Relaxed structures from a DFT study of AlEt3 adsorbed on bare amorphous InGaZnO4

They can include metastable forms and reference structures, such as a clean host or a free molecule. Learned potentials proposed many of the starting structures, and made any amorphous part.

A slab (AlC6Ga12H21In12O51Zn12), relaxed in r2SCAN+rVV10 with the first 49 atoms held:
115
Lattice="10.829 0 0 0.3179 10.7511 0 0 0 32" pbc="T T F"
H 6.159 1.301 5.038
H 9.985 6.903 5
O 6.706 1.677 5.732
H 1.831 8.44 5.737
O 10.09 6.826 5.95
H 6.772 5.285 6.134
O 8.868 9.608 6.05
O 2.513 8.651 6.381
H 3.297 10.146 6.561
Zn 3.717 7.121 6.902
Zn 6.086 3.032 7.03
O 6.423 4.947 6.963
O 2.601 5.678 7.016
In 7.698 0.346 7.124
Zn 0.766 6.134 7.088
Ga 9.493 8.29 7.071
O 3.888 10.652 7.162
O 5.386 7.717 7.442
O 4.489 2.702 8.114
O 0.259 7.92 8.051
O 1.716 3.176 8.243
Zn 1.709 9.127 8.236
Ga 4.83 9.322 8.173
O 7.258 2.042 8.269
In 2.622 1.39 8.402
H 9.552 5.044 8.396
O 10.501 5.272 8.447
O 8.415 7.617 8.45
O 6.345 10.305 8.376
In 3.377 4.463 8.578
In 6.727 6.307 8.645
O 9.246 10.389 8.787
O 0.994 0.127 8.881
O 3.435 8.629 9.243
In 5.629 1.426 9.6
O 8.09 4.944 9.619
O 4.987 5.459 9.582
Ga 10.218 0.599 9.681
O 9.913 2.411 9.734
Zn 8.079 2.971 9.749
In 10.23 7.105 9.838
In 7.68 9.351 9.783
In 0.573 3.853 9.89
O 3.678 0.929 10.12
O 2.184 5.177 10.183
Zn 4.381 7.154 10.381
O 6.287 7.765 10.385
O 6.467 2.804 10.964
Zn 2.419 8.977 10.968
O 6.561 0.066 11.001
O 0.619 8.403 11.003
O 10.431 5.522 11.187
O 8.843 8.292 11.166
Zn 5.701 4.561 11.283
O 1.511 2.436 11.369
Ga 8.694 5.007 11.419
O 10.015 0.275 11.545
Ga 2.934 1.269 11.802
O 3.248 7.329 11.937
Ga 7.13 7.527 12.117
Ga 10.214 9.227 12.099
In 2.369 5.408 12.23
O 7.154 5.674 12.162
O 8.998 3.405 12.272
O 2.927 10.231 12.302
In 10.674 2.084 12.607
O 4.265 4.582 12.586
In 6.423 1.192 12.662
O 4.37 1.694 12.882
O 5.825 8.421 13.244
Zn 3.94 8.55 13.308
O 8.38 7.853 13.533
O 1.185 4.62 13.737
Ga 4.705 3.302 13.833
O 6.544 2.893 13.937
O 10.722 9.599 13.885
Zn 1.818 10.391 13.911
O 1.403 1.496 13.955
Ga 8.28 3.4 14.018
O 7.563 10.652 14.175
O 9.436 2 14.377
Zn 9.093 0.171 14.511
Ga 7.079 8.923 14.521
O 2.614 8.802 14.748
O 8.854 4.955 14.802
H 4.888 10.736 14.971
Ga 10.769 5.041 15.111
Ga 8.609 6.808 15.063
In 1.961 3.056 15.213
Zn 0.638 8.38 15.344
O 3.906 3.369 15.412
O 10.446 6.824 15.41
H 2.798 6.116 15.836
C 4.705 0.151 16.049
O 7.465 7.896 15.98
H 5.226 1.107 16.14
O 0.469 3.826 16.306
H 10.601 0.559 16.417
H 2.713 0.918 16.406
H 5.695 10.124 16.441
Al 2.857 9.092 16.525
H 9.585 10.095 16.556
C 3.359 0.107 16.782
C 2.803 6.202 16.932
C 10.516 10.482 17.013
H 4.6 7.391 17.137
C 0.697 9.332 17.2
H 3.271 5.285 17.299
H 1.762 6.186 17.267
C 3.532 7.475 17.385
H 11.053 8.51 17.746
H 3.508 0.34 17.842
H 1.438 9.704 17.928
H 9.869 0.169 17.958
H 3.504 7.551 18.478

A slab (AlC6Ga12H21In12O51Zn12), relaxed in r2SCAN+rVV10 with the first 49 atoms held:
115
Lattice="10.829 0 0 0.3179 10.7511 0 0 0 32" pbc="T T F"
H 6.159 1.301 5.038
H 9.985 6.903 5
O 6.706 1.677 5.732
H 1.831 8.44 5.737
O 10.09 6.826 5.95
H 6.772 5.285 6.134
O 8.868 9.608 6.05
O 2.513 8.651 6.381
H 3.297 10.146 6.561
Zn 3.717 7.121 6.902
Zn 6.086 3.032 7.03
O 6.423 4.947 6.963
O 2.601 5.678 7.016
In 7.698 0.346 7.124
Zn 0.766 6.134 7.088
Ga 9.493 8.29 7.071
O 3.888 10.652 7.162
O 5.386 7.717 7.442
O 4.489 2.702 8.114
O 0.259 7.92 8.051
O 1.716 3.176 8.243
Zn 1.709 9.127 8.236
Ga 4.83 9.322 8.173
O 7.258 2.042 8.269
In 2.622 1.39 8.402
H 9.552 5.044 8.396
O 10.501 5.272 8.447
O 8.415 7.617 8.45
O 6.345 10.305 8.376
In 3.377 4.463 8.578
In 6.727 6.307 8.645
O 9.246 10.389 8.787
O 0.994 0.127 8.881
O 3.435 8.629 9.243
In 5.629 1.426 9.6
O 8.09 4.944 9.619
O 4.987 5.459 9.582
Ga 10.218 0.599 9.681
O 9.913 2.411 9.734
Zn 8.079 2.971 9.749
In 10.23 7.105 9.838
In 7.68 9.351 9.783
In 0.573 3.853 9.89
O 3.678 0.929 10.12
O 2.184 5.177 10.183
Zn 4.381 7.154 10.381
O 6.287 7.765 10.385
O 6.467 2.804 10.964
Zn 2.419 8.977 10.968
O 6.562 0.068 10.998
O 0.617 8.407 11.002
O 10.43 5.521 11.188
O 8.842 8.293 11.165
Zn 5.694 4.557 11.292
O 1.514 2.441 11.378
Ga 8.692 5.008 11.418
O 10.012 0.283 11.544
Ga 2.935 1.265 11.799
O 3.247 7.322 11.936
Ga 7.125 7.524 12.118
Ga 10.21 9.235 12.094
In 2.369 5.401 12.231
O 7.15 5.671 12.163
O 8.994 3.406 12.273
O 2.92 10.233 12.298
In 10.673 2.089 12.61
O 4.262 4.574 12.606
In 6.424 1.197 12.656
O 4.37 1.687 12.879
O 5.825 8.422 13.247
Zn 3.936 8.516 13.329
O 8.376 7.848 13.528
O 1.187 4.611 13.741
Ga 4.699 3.286 13.847
O 6.543 2.896 13.938
O 10.705 9.617 13.878
Zn 1.821 10.392 13.91
O 1.385 1.493 13.975
Ga 8.276 3.412 14.019
O 7.569 10.66 14.163
O 9.443 2.026 14.392
Zn 9.091 0.198 14.511
Ga 7.086 8.932 14.515
O 2.586 8.795 14.732
O 8.859 4.959 14.81
H 4.898 10.632 14.997
Ga 10.775 5.048 15.113
Ga 8.618 6.816 15.061
In 1.954 3.049 15.222
H 3.755 6.38 15.271
Zn 0.592 8.418 15.339
O 3.909 3.279 15.433
O 10.455 6.83 15.399
O 7.501 7.928 15.984
C 4.741 0.009 16.078
H 5.182 7.01 16.107
H 5.267 0.96 16.187
O 0.518 3.886 16.341
C 4.231 6.488 16.256
H 10.671 0.62 16.398
H 5.737 9.968 16.432
H 2.779 0.79 16.514
Al 2.82 8.985 16.521
H 4.465 5.471 16.581
H 9.593 10.238 16.57
C 3.73 10.699 16.84
C 10.554 10.572 17.01
C 3.319 7.235 17.247
C 0.664 9.364 17.186
H 2.426 6.627 17.446
H 10.973 8.566 17.725
H 3.591 0.133 17.905
H 1.429 9.681 17.915
H 9.946 0.284 17.956
H 3.828 7.322 18.213

A slab (AlC6Ga12H21In12O51Zn12), relaxed in r2SCAN+rVV10 with the first 49 atoms held:
115
Lattice="10.829 0 0 0.3179 10.7511 0 0 0 32" pbc="T T F"
H 6.159 1.301 5.038
H 9.985 6.903 5
O 6.706 1.677 5.732
H 1.831 8.44 5.737
O 10.09 6.826 5.95
H 6.772 5.285 6.134
O 8.868 9.608 6.05
O 2.513 8.651 6.381
H 3.297 10.146 6.561
Zn 3.717 7.121 6.902
Zn 6.086 3.032 7.03
O 6.423 4.947 6.963
O 2.601 5.678 7.016
In 7.698 0.346 7.124
Zn 0.766 6.134 7.088
Ga 9.493 8.29 7.071
O 3.888 10.652 7.162
O 5.386 7.717 7.442
O 4.489 2.702 8.114
O 0.259 7.92 8.051
O 1.716 3.176 8.243
Zn 1.709 9.127 8.236
Ga 4.83 9.322 8.173
O 7.258 2.042 8.269
In 2.622 1.39 8.402
H 9.552 5.044 8.396
O 10.501 5.272 8.447
O 8.415 7.617 8.45
O 6.345 10.305 8.376
In 3.377 4.463 8.578
In 6.727 6.307 8.645
O 9.246 10.389 8.787
O 0.994 0.127 8.881
O 3.435 8.629 9.243
In 5.629 1.426 9.6
O 8.09 4.944 9.619
O 4.987 5.459 9.582
Ga 10.218 0.599 9.681
O 9.913 2.411 9.734
Zn 8.079 2.971 9.749
In 10.23 7.105 9.838
In 7.68 9.351 9.783
In 0.573 3.853 9.89
O 3.678 0.929 10.12
O 2.184 5.177 10.183
Zn 4.381 7.154 10.381
O 6.287 7.765 10.385
O 6.467 2.804 10.964
Zn 2.419 8.977 10.968
O 0.573 8.484 10.903
O 6.602 0.101 10.956
O 10.424 5.549 11.2
Zn 5.724 4.579 11.298
O 1.526 2.492 11.417
Ga 8.688 5.018 11.431
O 8.763 8.315 11.374
O 10.001 0.338 11.532
Ga 2.93 1.273 11.795
O 3.182 7.3 11.896
Ga 10.228 9.31 12.045
In 2.39 5.352 12.22
O 7.169 5.722 12.18
Ga 7.079 7.582 12.207
O 9.017 3.412 12.279
O 2.817 10.279 12.28
In 6.42 1.22 12.618
In 10.691 2.081 12.639
O 4.294 4.587 12.619
O 4.36 1.692 12.887
O 5.691 8.58 13.032
Zn 3.835 8.52 13.295
O 1.228 4.618 13.768
O 10.694 9.557 13.824
O 6.55 2.912 13.928
Ga 4.715 3.286 13.856
O 1.396 1.507 14.027
Ga 8.296 3.351 14.022
O 7.923 7.828 14.002
Zn 1.868 10.422 14.019
O 7.522 10.665 14.054
Zn 9.031 0.089 14.45
O 9.426 1.93 14.377
Ga 6.632 9.114 14.567
O 2.526 8.756 14.674
O 8.914 4.893 14.787
Zn 0.852 8.034 14.776
Ga 10.787 5.002 15.116
Ga 8.586 6.691 15.246
In 1.991 3.061 15.255
O 10.488 6.813 15.37
O 3.943 3.304 15.455
H 4.592 9.564 15.948
H 9.63 9.421 16.095
C 5.6 9.236 16.223
O 0.55 3.887 16.373
H 5.496 8.226 16.623
O 7.846 7 16.823
H 5.926 0.465 16.871
H 10.943 10.337 16.864
C 9.921 9.964 17.012
H 8.957 0.091 17.114
C 6.184 10.196 17.256
H 7.213 9.936 17.545
Al 8.178 7.867 18.241
H 10.633 8.32 18.204
C 9.785 9.018 18.215
H 5.593 10.218 18.175
H 5.683 6.127 18.921
H 5.056 7.763 18.98
H 9.891 9.594 19.139
C 5.655 7.032 19.529
C 7.066 7.566 19.814
H 5.111 6.796 20.448
H 7.014 8.492 20.399
H 7.6 6.86 20.464

A slab (AlC6Ga12H21In12O51Zn12), relaxed in r2SCAN+rVV10 with the first 49 atoms held:
115
Lattice="10.829 0 0 0.3179 10.7511 0 0 0 32" pbc="T T F"
H 6.159 1.301 5.038
H 9.985 6.903 5
O 6.706 1.677 5.732
H 1.831 8.44 5.737
O 10.09 6.826 5.95
H 6.772 5.285 6.134
O 8.868 9.608 6.05
O 2.513 8.651 6.381
H 3.297 10.146 6.561
Zn 3.717 7.121 6.902
Zn 6.086 3.032 7.03
O 6.423 4.947 6.963
O 2.601 5.678 7.016
In 7.698 0.346 7.124
Zn 0.766 6.134 7.088
Ga 9.493 8.29 7.071
O 3.888 10.652 7.162
O 5.386 7.717 7.442
O 4.489 2.702 8.114
O 0.259 7.92 8.051
O 1.716 3.176 8.243
Zn 1.709 9.127 8.236
Ga 4.83 9.322 8.173
O 7.258 2.042 8.269
In 2.622 1.39 8.402
H 9.552 5.044 8.396
O 10.501 5.272 8.447
O 8.415 7.617 8.45
O 6.345 10.305 8.376
In 3.377 4.463 8.578
In 6.727 6.307 8.645
O 9.246 10.389 8.787
O 0.994 0.127 8.881
O 3.435 8.629 9.243
In 5.629 1.426 9.6
O 8.09 4.944 9.619
O 4.987 5.459 9.582
Ga 10.218 0.599 9.681
O 9.913 2.411 9.734
Zn 8.079 2.971 9.749
In 10.23 7.105 9.838
In 7.68 9.351 9.783
In 0.573 3.853 9.89
O 3.678 0.929 10.12
O 2.184 5.177 10.183
Zn 4.381 7.154 10.381
O 6.287 7.765 10.385
O 6.467 2.804 10.964
Zn 2.419 8.977 10.968
O 6.55 0.06 11.014
O 0.609 8.416 10.987
O 10.445 5.542 11.202
O 8.827 8.296 11.184
Zn 5.71 4.555 11.256
O 1.517 2.462 11.405
Ga 8.7 5.032 11.404
O 10.005 0.28 11.525
Ga 2.93 1.258 11.802
O 3.23 7.297 11.924
Ga 7.122 7.516 12.123
Ga 10.208 9.249 12.087
O 9.018 3.432 12.229
In 2.362 5.363 12.233
O 7.149 5.663 12.158
O 2.905 10.242 12.287
O 4.264 4.57 12.54
In 10.664 2.043 12.601
In 6.392 1.136 12.707
O 4.339 1.679 12.935
O 5.819 8.391 13.271
Zn 3.92 8.451 13.357
O 8.38 7.782 13.552
Ga 4.697 3.327 13.812
O 1.232 4.569 13.812
O 6.521 2.882 13.926
Ga 8.25 3.393 13.935
O 10.681 9.549 13.872
O 1.359 1.441 13.989
Zn 1.862 10.346 13.964
O 7.534 10.616 14.246
O 9.368 1.975 14.277
Ga 7.102 8.867 14.54
Zn 9.08 0.13 14.689
O 2.528 8.696 14.665
O 8.855 4.919 14.794
Zn 0.831 8.009 14.808
Ga 10.742 4.941 15.035
Ga 8.643 6.781 15.093
In 2.051 2.829 15.336
O 3.9 3.534 15.382
O 10.509 6.739 15.462
H 10.601 0.457 15.942
O 7.511 7.862 16.014
O 0.339 3.685 16.273
H 8.996 1.058 16.624
C 10.006 0.677 16.849
H 2.795 0.936 16.791
C 2.209 1.6 17.447
Al 0.209 2.33 17.455
H 9.676 9.411 17.5
H 3.8 3.056 17.763
C 10.302 10.248 17.825
H 0.481 9.856 17.987
H 1.688 0.835 18.051
C 3.162 2.397 18.353
H 8.703 3.983 18.536
H 9.926 10.563 18.801
H 3.812 1.738 18.934
H 8.394 2.325 19.028
H 2.608 3.017 19.06
C 10.491 2.928 19.24
C 8.981 3.217 19.267
H 0.212 3.83 19.529
H 10.735 2.178 20.002
H 8.636 3.572 20.243

A slab (AlC6Ga12H21In12O51Zn12), relaxed in r2SCAN+rVV10 with the first 49 atoms held:
115
Lattice="10.829 0 0 0.3179 10.7511 0 0 0 32" pbc="T T F"
H 6.159 1.301 5.038
H 9.985 6.903 5
O 6.706 1.677 5.732
H 1.831 8.44 5.737
O 10.09 6.826 5.95
H 6.772 5.285 6.134
O 8.868 9.608 6.05
O 2.513 8.651 6.381
H 3.297 10.146 6.561
Zn 3.717 7.121 6.902
Zn 6.086 3.032 7.03
O 6.423 4.947 6.963
O 2.601 5.678 7.016
In 7.698 0.346 7.124
Zn 0.766 6.134 7.088
Ga 9.493 8.29 7.071
O 3.888 10.652 7.162
O 5.386 7.717 7.442
O 4.489 2.702 8.114
O 0.259 7.92 8.051
O 1.716 3.176 8.243
Zn 1.709 9.127 8.236
Ga 4.83 9.322 8.173
O 7.258 2.042 8.269
In 2.622 1.39 8.402
H 9.552 5.044 8.396
O 10.501 5.272 8.447
O 8.415 7.617 8.45
O 6.345 10.305 8.376
In 3.377 4.463 8.578
In 6.727 6.307 8.645
O 9.246 10.389 8.787
O 0.994 0.127 8.881
O 3.435 8.629 9.243
In 5.629 1.426 9.6
O 8.09 4.944 9.619
O 4.987 5.459 9.582
Ga 10.218 0.599 9.681
O 9.913 2.411 9.734
Zn 8.079 2.971 9.749
In 10.23 7.105 9.838
In 7.68 9.351 9.783
In 0.573 3.853 9.89
O 3.678 0.929 10.12
O 2.184 5.177 10.183
Zn 4.381 7.154 10.381
O 6.287 7.765 10.385
O 6.467 2.804 10.964
Zn 2.419 8.977 10.968
O 6.544 0.067 10.983
O 0.603 8.4 11.031
O 10.416 5.487 11.196
O 8.838 8.287 11.159
Zn 5.724 4.567 11.268
O 1.478 2.444 11.392
Ga 8.699 4.935 11.447
O 9.95 0.276 11.52
Ga 2.92 1.279 11.788
O 3.265 7.352 11.928
Ga 7.142 7.52 12.109
Ga 10.182 9.241 12.136
In 2.431 5.444 12.194
O 7.179 5.658 12.17
O 2.873 10.275 12.286
O 9.037 3.342 12.409
In 10.629 1.959 12.618
O 4.297 4.599 12.582
In 6.397 1.158 12.666
O 4.341 1.715 12.906
O 5.817 8.43 13.209
Zn 3.923 8.527 13.377
O 8.405 7.879 13.52
Ga 4.74 3.325 13.828
O 1.301 4.748 13.768
O 6.552 2.895 13.908
O 10.709 9.675 13.872
O 1.347 1.541 13.96
Zn 1.868 10.43 13.992
Ga 8.265 3.377 14.131
O 7.562 10.68 14.143
Ga 7.077 8.956 14.481
O 8.868 5.012 14.746
O 2.553 8.784 14.697
O 9.451 2.059 14.759
Ga 10.755 5.153 14.922
Zn 0.812 8.19 14.873
In 2.033 3.089 15.117
Ga 8.577 6.858 15.065
Zn 9.324 10.729 15.097
O 3.94 3.447 15.42
O 10.457 6.887 15.399
O 7.316 7.83 15.909
O 0.391 3.862 16.116
H 7.084 3.646 16.427
Al 10.181 2.411 16.455
H 0.734 0.166 16.582
H 1.863 1.455 16.739
H 7.054 1.916 16.754
C 0.828 1.164 17.031
C 9.165 10.252 17.023
C 7.296 2.889 17.193
H 8.107 10.015 17.168
H 9.625 8.153 17.345
H 11.065 9.172 17.361
H 9.007 0.427 17.583
C 10.002 9.131 17.635
C 8.745 2.971 17.69
H 6.563 3.076 17.983
H 8.963 4.005 17.992
C 0.873 1.035 18.564
H 8.837 2.393 18.618
H 9.978 9.164 18.73
H 1.658 0.356 18.905
H 10.754 0.661 18.953
H 1.05 2.006 19.034

A slab (AlC6Ga12H21In12O51Zn12), relaxed in r2SCAN+rVV10 with the first 49 atoms held:
115
Lattice="10.829 0 0 0.3179 10.7511 0 0 0 32" pbc="T T F"
H 6.159 1.301 5.038
H 9.985 6.903 5
O 6.706 1.677 5.732
H 1.831 8.44 5.737
O 10.09 6.826 5.95
H 6.772 5.285 6.134
O 8.868 9.608 6.05
O 2.513 8.651 6.381
H 3.297 10.146 6.561
Zn 3.717 7.121 6.902
Zn 6.086 3.032 7.03
O 6.423 4.947 6.963
O 2.601 5.678 7.016
In 7.698 0.346 7.124
Zn 0.766 6.134 7.088
Ga 9.493 8.29 7.071
O 3.888 10.652 7.162
O 5.386 7.717 7.442
O 4.489 2.702 8.114
O 0.259 7.92 8.051
O 1.716 3.176 8.243
Zn 1.709 9.127 8.236
Ga 4.83 9.322 8.173
O 7.258 2.042 8.269
In 2.622 1.39 8.402
H 9.552 5.044 8.396
O 10.501 5.272 8.447
O 8.415 7.617 8.45
O 6.345 10.305 8.376
In 3.377 4.463 8.578
In 6.727 6.307 8.645
O 9.246 10.389 8.787
O 0.994 0.127 8.881
O 3.435 8.629 9.243
In 5.629 1.426 9.6
O 8.09 4.944 9.619
O 4.987 5.459 9.582
Ga 10.218 0.599 9.681
O 9.913 2.411 9.734
Zn 8.079 2.971 9.749
In 10.23 7.105 9.838
In 7.68 9.351 9.783
In 0.573 3.853 9.89
O 3.678 0.929 10.12
O 2.184 5.177 10.183
Zn 4.381 7.154 10.381
O 6.287 7.765 10.385
O 6.467 2.804 10.964
Zn 2.419 8.977 10.968
O 0.581 8.458 10.935
O 6.711 0.157 10.952
O 10.419 5.553 11.199
Zn 5.71 4.568 11.296
O 1.494 2.46 11.363
Ga 8.679 5.033 11.427
O 8.767 8.302 11.386
O 10.016 0.32 11.531
Ga 2.888 1.263 11.793
O 3.219 7.349 11.955
Ga 10.223 9.302 12.041
In 2.371 5.413 12.232
O 7.155 5.723 12.173
Ga 7.08 7.578 12.175
O 8.988 3.418 12.254
O 2.794 10.26 12.323
In 6.35 1.205 12.629
In 10.648 2.11 12.6
O 4.261 4.593 12.591
O 5.753 8.766 12.724
O 4.312 1.692 12.879
Zn 3.911 8.601 13.344
Ga 4.653 3.297 13.838
O 1.178 4.689 13.766
O 6.49 2.916 13.899
O 10.58 9.574 13.857
O 1.357 1.566 13.951
Ga 8.237 3.346 13.988
Zn 1.737 10.473 13.984
O 7.77 7.809 14.072
O 9.339 1.896 14.312
O 7.342 10.727 14.253
Zn 8.886 0.085 14.385
Ga 6.47 9.127 14.397
O 8.829 4.899 14.728
O 2.323 8.799 14.755
Zn 0.625 8.083 14.902
Ga 10.696 5.037 15.086
O 4.905 8.914 15.248
In 1.92 3.068 15.277
O 3.871 3.348 15.424
Ga 8.376 6.635 15.363
O 10.305 6.817 15.454
H 2.518 6.167 15.809
H 2.965 0.861 16.022
Al 3.449 9.064 16.227
H 0.497 0.05 16.334
O 0.403 3.855 16.311
H 4.197 6.035 16.265
C 3.198 6.205 16.673
C 2.653 0.157 16.813
H 7.361 9.108 16.923
H 6.447 6.738 17.005
C 7.521 6.922 17.094
C 1.164 0.314 17.172
H 2.957 5.336 17.293
C 3.095 7.54 17.422
H 0.865 1.325 17.47
C 7.784 8.347 17.591
H 3.258 0.458 17.677
H 8.854 8.553 17.684
H 7.915 6.19 17.801
H 2.103 7.625 17.887
H 1.211 10.4 17.997
H 3.794 7.535 18.268
H 7.332 8.524 18.57

The free adsorbate (AlC6H15), relaxed in r2SCAN+rVV10:
22
AlC6H15
Al 0.009 0.007 0.035
C 0.195 -2.947 0.341
C 1.017 -1.677 0.088
H 0.815 -3.847 0.383
H -0.353 -2.889 1.285
H -0.549 -3.106 -0.442
H 1.584 -1.776 -0.847
H 1.797 -1.578 0.855
C -2.642 1.346 0.252
C -1.912 0.009 0.439
H -2.199 2.135 0.865
H -2.59 1.69 -0.783
H -3.701 1.287 0.519
H -2.036 -0.341 1.474
H -2.399 -0.773 -0.159
C 2.419 1.58 -0.721
C 0.926 1.689 -0.391
H 2.982 1.138 0.104
H 2.592 0.945 -1.593
H 2.874 2.551 -0.937
H 0.392 2.176 -1.218
H 0.779 2.378 0.453

A slab (Ga12H6In12O51Zn12), relaxed in r2SCAN+rVV10 with the first 49 atoms held:
93
Lattice="10.829 0 0 0.3179 10.7511 0 0 0 28" pbc="T T F"
H 6.159 1.301 5.038
H 9.985 6.903 5
O 6.706 1.677 5.732
H 1.831 8.44 5.737
O 10.09 6.826 5.95
H 6.772 5.285 6.134
O 8.868 9.608 6.05
O 2.513 8.651 6.381
H 3.297 10.146 6.561
Zn 3.717 7.121 6.902
Zn 6.086 3.032 7.03
O 6.423 4.947 6.963
O 2.601 5.678 7.016
In 7.698 0.346 7.124
Zn 0.766 6.134 7.088
Ga 9.493 8.29 7.071
O 3.888 10.652 7.162
O 5.386 7.717 7.442
O 4.489 2.702 8.114
O 0.259 7.92 8.051
O 1.716 3.176 8.243
Zn 1.709 9.127 8.236
Ga 4.83 9.322 8.173
O 7.258 2.042 8.269
In 2.622 1.39 8.402
H 9.552 5.044 8.396
O 10.501 5.272 8.447
O 8.415 7.617 8.45
O 6.345 10.305 8.376
In 3.377 4.463 8.578
In 6.727 6.307 8.645
O 9.246 10.389 8.787
O 0.994 0.127 8.881
O 3.435 8.629 9.243
In 5.629 1.426 9.6
O 8.09 4.944 9.619
O 4.987 5.459 9.582
Ga 10.218 0.599 9.681
O 9.913 2.411 9.734
Zn 8.079 2.971 9.749
In 10.23 7.105 9.838
In 7.68 9.351 9.783
In 0.573 3.853 9.89
O 3.678 0.929 10.12
O 2.184 5.177 10.183
Zn 4.381 7.154 10.381
O 6.287 7.765 10.385
O 6.467 2.804 10.964
Zn 2.419 8.977 10.968
O 0.582 8.405 10.936
O 6.704 0.163 10.965
Zn 5.429 4.318 11.147
O 10.448 5.529 11.181
Ga 8.719 4.963 11.396
O 8.767 8.365 11.368
O 9.977 0.325 11.49
O 1.452 2.561 11.451
Ga 2.76 1.254 11.717
O 3.249 7.258 11.991
Ga 10.266 9.334 12.023
O 2.354 10.4 12.148
In 2.301 5.312 12.241
Ga 7.08 7.822 12.174
O 9.027 3.39 12.283
O 7.555 5.947 12.453
O 4.216 4.462 12.589
In 10.649 1.968 12.686
In 5.978 0.521 12.827
O 5.773 9.042 12.786
O 4.135 1.508 12.901
O 6.379 2.506 13.782
Ga 4.635 3.098 13.794
O 1.133 4.496 13.754
Zn 3.805 7.936 13.752
O 10.392 9.502 13.842
Ga 8.085 3.01 13.866
Zn 1.817 10.341 14.038
O 1.263 1.426 14.145
O 7.737 7.889 14.111
O 9.204 1.619 14.222
Ga 8.356 6.225 14.192
O 2.143 8.584 14.541
Zn 8.948 10.588 14.46
Zn 0.483 7.887 14.56
Ga 6.253 8.884 14.665
O 7.085 10.53 14.69
O 8.611 4.52 14.824
O 10.113 6.54 14.775
Ga 10.555 4.776 15.034
In 1.93 3.023 15.278
O 4.901 7.952 15.267
O 3.882 3.267 15.394
O 0.394 3.786 16.335
